Relaxed surfaces of TeSeSCa3 (Imm2)

Miller indices refer to the conventional cell with roughly a = 4.2 Å, b = 6.0 Å, c = 12.7 Å. A slab's termination, or an adsorbate's site, needn't be the most stable one. Unless it was free, the lattice is the bulk crystal's, which may come from another functional.

A (010) slab (15 Ca, 5 S, 5 Se and 5 Te atoms), relaxed in r2SCAN+rVV10:
30
Lattice="4.2064 0 0 0 12.7057 0 0 0 27.0704" pbc="T T F"
Te 0 0.006 7.279
Se 0 8.383 7.527
S 0 4.257 7.636
Ca 2.103 6.257 7.558
Ca 2.103 2.317 7.657
Ca 2.103 10.426 7.68
Ca 0 12.62 10.438
Te 2.103 6.36 10.547
Ca 0 8.649 10.531
S 2.103 10.591 10.525
Se 2.103 2.058 10.552
Ca 0 4.096 10.554
Ca 2.103 2.3 13.535
S 0 4.225 13.535
Ca 2.103 6.255 13.535
Se 0 8.429 13.535
Ca 2.103 10.445 13.535
Te 0 12.702 13.535
Se 2.103 2.058 16.518
Ca 0 4.096 16.517
Te 2.103 6.36 16.524
Ca 0 8.649 16.539
S 2.103 10.591 16.545
Ca 0 12.62 16.632
Ca 2.103 2.317 19.413
S 0 4.257 19.435
Ca 2.103 10.426 19.39
Ca 2.103 6.257 19.512
Se 0 8.383 19.543
Te 0 0.006 19.791

A (103) slab (15 Ca, 5 S, 5 Se and 5 Te atoms), relaxed in r2SCAN+rVV10 with the first 6 atoms held:
30
Lattice="6.0252 0 0 -3.0126 8.9538 0 0 0 27.2109" pbc="T T F"
Ca 0 5.887 13.479
Te 3.013 0.059 13.619
S 0 3.049 13.624
Ca 0 0.132 13.691
Ca 3.013 3.157 13.732
Se 3.013 6.066 13.657
Te 3.013 6.011 7.378
Ca 3.013 2.834 7.624
S 3.013 0.019 7.748
Se 0 3.017 7.659
Ca 0 0.14 7.806
Ca 0 6.049 7.844
Ca 0 8.862 10.515
S 0 6.006 10.644
Se 0 0.064 10.684
Te 3.013 3.047 10.661
Ca 0 3.077 10.685
Ca 3.013 6.125 10.674
Ca 0 2.92 16.539
S 0 0.105 16.607
Se 3.013 3.096 16.625
Te 0 6.023 16.578
Ca 3.013 0.177 16.729
Ca 3.013 6.147 16.662
Ca 3.013 8.901 19.409
Ca 3.013 3.22 19.504
S 3.013 6.105 19.501
Se 3.013 0.118 19.627
Ca 0 6.174 19.612
Te 0 3.064 19.897
